Relaxed surfaces of Ta3ZnN (Cmcm)

Miller indices refer to the conventional cell with roughly a = 3.2 Å, b = 10.8 Å, c = 8.4 Å. A slab's termination, or an adsorbate's site, needn't be the most stable one. Unless it was free, the lattice is the bulk crystal's, which may come from another functional.

A (130) slab (10 N, 30 Ta and 10 Zn atoms), relaxed in r2SCAN:
50
Lattice="7.1767 0 0 0 8.3126 0 0 0 25.4753" pbc="T T F"
Zn 2.166 6.234 7.228
N 5.139 0.036 7.907
N 5.139 4.12 7.907
Ta 4.774 6.234 7.9
Zn 0.967 2.078 8.038
Ta 0.018 4.615 7.955
Ta 0.018 7.854 7.955
Ta 3.093 0.424 8.266
Ta 3.093 3.732 8.266
Ta 5.523 2.078 8.441
Ta 2.498 6.234 9.896
Zn 7.06 6.234 9.96
Ta 5.077 4.532 10.23
Ta 5.077 7.937 10.23
N 2.933 4.168 10.344
N 2.933 8.301 10.344
Ta 0.798 0.457 10.488
Ta 0.798 3.699 10.488
Ta 3.324 2.078 10.63
Zn 5.942 2.078 11.002
Zn 5.1 6.234 12.269
Ta 0.566 6.234 12.439
Ta 3.037 4.539 12.476
Ta 3.037 7.929 12.476
N 0.924 0 12.738
N 0.924 4.156 12.738
Ta 5.988 0.383 12.999
Ta 1.282 2.078 13.037
Ta 5.988 3.773 12.999
Zn 3.925 2.078 13.207
Zn 3.084 6.234 14.474
Ta 5.701 6.234 14.845
Ta 1.05 4.614 14.987
Ta 1.05 7.855 14.987
N 6.092 0.012 15.131
N 6.092 4.144 15.131
Ta 3.948 0.375 15.245
Ta 3.948 3.781 15.245
Zn 1.966 2.078 15.515
Ta 6.527 2.078 15.58
Ta 3.502 6.234 17.034
Ta 5.932 4.58 17.21
Ta 5.932 7.888 17.21
Zn 0.881 6.234 17.437
Ta 1.831 0.458 17.52
Ta 1.831 3.698 17.52
Ta 4.251 2.078 17.575
N 3.887 4.192 17.568
N 3.887 8.277 17.568
Zn 6.859 2.078 18.247

A (001) slab (4 N, 12 Ta and 4 Zn atoms), relaxed in r2SCAN with the first 7 atoms held:
20
Lattice="3.1578 0 0 1.5789 5.3916 0 0 0 29.8417" pbc="T T F"
Ta 3.158 3.921 13.29
N 0 0 13.684
Ta 1.579 1.47 14.079
Zn 3.158 2.772 15.763
Ta 1.579 4.875 15.763
Ta 1.579 1.47 17.446
N 0 0 17.841
Zn 3.158 2.608 7.089
Ta 1.579 4.764 7.618
Ta 1.579 1.549 9.081
N 3.158 0.029 9.561
Ta 3.158 3.917 9.932
Ta 3.158 0.524 11.598
Zn 1.579 2.616 11.608
Ta 3.158 3.931 18.22
Ta 3.158 0.43 19.94
Zn 1.579 2.633 19.914
Ta 3.158 3.917 21.671
Ta 1.579 1.363 22.243
N 1.579 5.317 22.18

A (131) slab (10 N, 30 Ta and 10 Zn atoms), relaxed in r2SCAN with the first 20 atoms held:
50
Lattice="7.1767 0 0 2.0841 8.6445 0 0 0 25.724" pbc="T T F"
Ta 8.489 7.945 10.945
Ta 0.987 1.831 11.088
Zn 3.935 7.89 11.139
N 6.017 1.393 11.188
Zn 3.007 3.54 11.236
Ta 3.87 0.954 11.287
Ta 5.629 3.484 11.43
Ta 8.164 5.069 12.012
N 6.017 5.389 12.328
Ta 3.87 5.71 12.644
Ta 6.405 7.294 13.226
Ta 6.079 1.18 13.37
Zn 1.85 7.239 13.421
N 3.933 0.742 13.469
Zn 0.922 2.889 13.517
Ta 1.786 0.303 13.568
Ta 3.545 2.833 13.712
Ta 6.079 4.418 14.294
N 3.933 4.738 14.609
Ta 1.786 5.059 14.925
Ta 4.998 6.39 7.711
N 3.076 6.86 7.793
Zn 4.014 0.037 8.327
Ta 8.296 7.167 8.304
Ta 1.421 0.055 8.773
N 0.968 2.088 8.768
Zn 5.189 4.04 8.757
Ta 3.068 2.455 8.924
Ta 6.091 1.509 9.071
Ta 7.779 4.062 9.284
Ta 3.067 5.639 9.624
N 8.085 6.038 10.074
Ta 5.948 6.383 10.252
Ta 4.347 6.618 15.582
N 1.841 0.099 15.701
Ta 3.963 0.576 15.73
Zn 5.96 2.299 15.682
Zn 6.973 6.609 15.665
Ta 8.955 8.364 15.797
Ta 1.43 2.239 16.177
Ta 3.901 3.728 16.546
N 1.812 4.111 16.997
Ta 6.868 4.432 17.133
Ta 2.114 6.078 17.541
Ta 3.863 8.378 17.795
Ta 6.411 1.42 17.97
Ta 6.822 7.649 18.007
Zn 4.749 5.824 18.217
N 8.928 8.075 18.161
Zn 3.722 1.516 18.302

A (010) slab (6 N, 18 Ta and 6 Zn atoms), relaxed in r2SCAN with the first 10 atoms held:
30
Lattice="3.1578 0 0 0 8.3126 0 0 0 29.9253" pbc="T T F"
Zn 1.579 6.234 12.842
Zn 0 2.078 12.993
Ta 0 4.551 14.143
Ta 0 7.918 14.143
Ta 1.579 2.078 15.097
N 1.579 0 15.613
N 1.579 4.156 15.613
Ta 1.579 6.234 16.13
Ta 0 0.395 17.084
Ta 0 3.762 17.084
Zn 0 6.234 7.41
Zn 1.579 2.078 7.589
Ta 1.579 4.587 8.856
Ta 1.579 7.882 8.856
Ta 0 2.078 9.688
N 0 0.015 10.209
N 0 4.141 10.209
Ta 0 6.234 10.719
Ta 1.579 0.391 11.679
Ta 1.579 3.766 11.679
Zn 0 6.234 18.229
Zn 1.579 2.078 18.338
Ta 1.579 4.575 19.591
Ta 1.579 7.893 19.591
Ta 0 2.078 20.408
N 0 0.004 21.032
N 0 4.152 21.032
Ta 0 6.234 21.613
Ta 1.579 0.596 22.326
Ta 1.579 3.56 22.326
